Relaxed surfaces of CsCO2 (Pbam)

Miller indices refer to the conventional cell with roughly a = 11.8 Å, b = 6.5 Å, c = 3.9 Å. A slab's termination, or an adsorbate's site, needn't be the most stable one. Unless it was free, the lattice is the bulk crystal's, which may come from another functional.

A (201) slab (16 C, 16 Cs and 32 O atoms), relaxed in r2SCAN:
64
Lattice="6.5403 0 0 0 14.1414 0 0 0 28.0115" pbc="T T F"
Cs 3.599 2.551 8.546
Cs 6.212 9.622 8.546
O 3.274 5.657 8.631
O 6.536 12.727 8.631
O 0.119 1.997 8.867
O 3.151 9.067 8.867
C 3.777 6.74 9.006
C 6.033 13.81 9.006
O 5.006 6.971 9.18
O 4.804 14.041 9.18
C 0.451 0.866 9.312
C 2.819 7.936 9.312
Cs 0.595 4.866 9.678
Cs 2.675 11.937 9.678
O 1.48 0.628 10.001
O 1.79 7.699 10.001
O 3.13 3.485 11.437
O 0.14 10.556 11.437
Cs 3.808 0.467 11.983
C 3.744 4.408 12.032
Cs 6.002 7.537 11.983
C 6.066 11.478 12.032
O 4.992 4.522 12.131
O 4.819 11.593 12.131
C 2.862 5.52 12.737
C 0.408 12.591 12.737
O 1.618 5.35 12.76
O 1.652 12.421 12.76
Cs 0.638 2.454 12.854
Cs 2.632 9.524 12.854
O 3.482 6.495 13.238
O 6.329 13.565 13.238
O 3.059 1.303 14.773
O 0.211 8.374 14.773
Cs 5.902 5.344 15.157
Cs 3.908 12.415 15.157
C 3.678 2.278 15.275
O 4.922 2.448 15.252
C 6.132 9.348 15.275
O 4.889 9.519 15.252
O 1.549 3.276 15.88
O 1.722 10.346 15.88
Cs 0.538 0.261 16.029
C 2.796 3.39 15.98
Cs 2.732 7.331 16.029
C 0.474 10.461 15.98
O 3.41 4.313 16.574
O 6.401 11.384 16.574
O 4.75 0.099 18.01
O 5.06 7.17 18.01
Cs 5.945 2.932 18.333
Cs 3.866 10.003 18.333
C 6.089 6.932 18.699
C 3.721 14.003 18.699
O 1.534 0.827 18.831
O 1.736 7.898 18.831
C 2.763 1.058 19.005
C 0.507 8.129 19.005
O 6.421 5.801 19.145
O 3.39 12.872 19.145
O 3.266 2.141 19.381
O 0.004 9.212 19.381
Cs 2.941 5.247 19.465
Cs 0.329 12.318 19.465

A (111) slab (16 C, 16 Cs and 32 O atoms), relaxed in r2SCAN:
64
Lattice="7.5978 0 0 1.9678 12.2986 0 0 0 27.9301" pbc="T T F"
Cs 5.321 10.541 8.286
O 8.174 11.731 8.607
O 1.814 0.69 8.916
O 2.437 10.529 8.933
C 9.384 11.61 8.905
O 4.651 4.413 8.98
Cs 1.631 4.115 9.057
O 3.264 6.764 9.09
C 0.622 0.598 9.317
C 4.485 6.803 9.346
C 5.275 5.427 9.357
Cs 8.22 8.021 9.371
O 5.15 7.845 9.621
O 6.468 5.463 9.768
O 7.631 1.438 10.043
Cs 4.619 1.608 9.951
O 6.122 11.069 11.442
Cs 3.351 9.598 11.641
O 1.345 5.919 11.746
O 2.655 3.524 11.867
O 7.792 9.657 11.938
C 7.227 10.781 11.971
Cs 7.142 3.415 12.241
C 2.45 5.9 12.339
C 3.216 4.512 12.405
Cs 6.155 7.047 12.525
C 7.98 11.931 12.766
O 5.424 0.739 12.866
O 3.006 6.883 12.898
O 4.322 4.499 12.999
Cs 2.36 0.746 13.127
O 9.105 11.646 13.248
O 4.122 10.249 14.682
Cs 8.9 8.85 14.803
O 6.938 5.097 14.931
O 0.656 2.713 15.032
O 5.836 8.857 15.065
C 5.248 9.963 15.164
Cs 5.105 2.549 15.406
C 8.044 5.084 15.525
C 1.213 3.696 15.591
Cs 4.118 6.181 15.689
C 6.001 11.114 15.959
O 5.436 12.238 15.992
O 1.008 6.073 16.063
O 2.317 3.677 16.184
Cs 2.279 12.297 16.289
O 7.105 10.826 16.488
O 3.629 8.158 17.887
Cs 6.641 7.989 17.979
O 4.792 4.133 18.162
O 6.11 1.751 18.309
Cs 3.04 1.575 18.559
C 6.775 2.793 18.584
C 5.985 4.169 18.573
C 3.04 8.998 18.613
O 7.996 2.832 18.84
O 6.609 5.183 18.95
Cs 2.031 5.481 18.873
O 1.848 8.906 19.014
C 3.843 10.285 19.025
O 3.193 11.366 18.997
O 5.054 10.164 19.323
Cs 7.907 11.354 19.644

A (011) slab (16 C, 16 Cs and 32 O atoms), relaxed in r2SCAN:
64
Lattice="7.5978 0 0 0 11.8396 0 0 0 29.7449" pbc="T T F"
Cs 3.126 10.003 8.801
O 5.894 11.17 8.825
O 0.211 10.05 9.122
C 7.118 11.104 9.084
O 7.257 1.683 9.255
C 0.282 0.614 9.423
Cs 4.294 1.86 9.514
O 1.468 0.498 9.851
O 1.348 6.519 10.346
Cs 6.236 7.828 10.364
C 2.552 6.632 10.652
O 3.199 7.716 10.718
O 2.742 4.217 10.918
Cs 7.348 4.082 11.049
C 3.356 5.307 11.006
O 4.557 5.45 11.355
O 4.102 11.295 11.641
Cs 1.302 10.012 12.126
C 5.227 11.168 12.184
O 5.415 1.746 12.34
O 5.817 10.082 12.423
C 5.976 0.657 12.623
Cs 2.325 1.777 12.783
O 7.071 0.525 13.225
O 6.992 6.461 13.246
Cs 4.188 7.743 13.68
C 0.5 6.589 13.822
O 0.665 4.17 14.03
O 1.073 7.676 14.096
Cs 5.195 4.115 14.303
C 1.253 5.259 14.256
O 2.379 5.39 14.798
O 2.131 11.31 14.947
Cs 6.912 10.035 15.442
C 3.257 11.179 15.489
O 3.436 1.756 15.649
O 3.844 10.09 15.715
C 4.009 0.669 15.923
Cs 0.321 1.824 16.065
O 5.115 0.541 16.499
O 5.036 6.445 16.52
Cs 2.184 7.697 16.962
C 6.131 6.577 17.122
O 6.29 4.162 17.322
O 6.692 7.666 17.405
Cs 3.208 4.093 17.619
C 6.88 5.248 17.561
O 0.407 5.375 18.104
O 7.55 11.37 18.39
Cs 4.759 10.001 18.696
C 1.154 11.227 18.739
O 1.767 10.137 18.826
O 1.31 1.797 19.027
C 1.958 0.712 19.093
O 3.162 0.599 19.399
Cs 5.871 1.908 19.381
O 3.041 6.418 19.894
Cs 0.216 7.78 20.231
C 4.227 6.534 20.322
O 4.85 7.603 20.49
O 4.299 4.13 20.623
C 4.989 5.184 20.661
Cs 1.384 4.083 20.944
O 6.213 5.25 20.92

A (211) slab (16 C, 16 Cs and 32 O atoms), relaxed in r2SCAN with the first 24 atoms held:
64
Lattice="7.5978 0 0 -3.6622 13.5828 0 0 0 28.6459" pbc="T T F"
C 0.376 0.47 12.777
O 4.619 4.493 12.765
O -0.163 1.577 13.034
Cs 1.526 4.24 13.101
O 3.332 6.857 13.22
O 1.451 0.04 13.265
Cs 4.341 1.421 13.425
C 5.159 5.288 13.577
C 4.407 6.664 13.841
Cs -2.374 10.53 13.993
O -1.364 5.095 14.198
O 0.517 11.911 14.153
Cs 0.441 7.711 14.317
O 2.131 10.374 14.384
C 1.592 11.482 14.64
O 4.946 7.458 14.653
O 2.652 2.862 15.666
C 2.344 12.421 15.679
O 1.804 13.529 15.936
Cs -0.441 2.609 16.002
O 1.364 5.225 16.122
O 3.418 11.992 16.166
Cs -1.289 13.373 16.327
C 3.191 3.657 16.478
Cs 5.782 0.136 8.218
O 2.813 0.052 8.565
O 0.919 1.259 8.641
C 2.141 1.076 8.859
O 4.095 2.456 9.238
C 2.918 2.206 9.616
O -0.993 6.036 10.058
Cs 3.642 5.659 10.172
Cs -0.781 3.089 10.419
O 2.324 2.773 10.571
C -0.401 6.878 10.765
O 5.207 8.277 10.779
C -1.187 8.215 11.102
Cs -0.599 12.069 11.076
O 0.76 6.763 11.252
O 2.452 13.552 11.272
Cs 2.515 9.283 11.485
O 4.025 11.979 11.537
O -0.534 9.126 11.694
C 3.524 13.107 11.764
C 2.484 5.063 16.677
Cs 3.135 8.872 16.872
O 4.244 3.447 17.127
O 0.132 8.879 17.185
O -1.63 10.258 17.227
Cs -1.301 6.092 17.311
O 3.104 5.908 17.366
C -0.453 9.928 17.541
C 0.344 10.949 18.464
O 0.44 1.199 18.645
O 1.554 10.722 18.686
Cs 4.962 0.944 18.888
O -0.317 11.934 18.891
C 1.036 2.152 19.229
O 6.568 3.441 19.191
Cs 4.327 11.849 19.198
C 0.21 3.499 19.425
O 2.218 2.128 19.635
O 0.848 4.518 19.757
Cs 3.718 4.612 19.971
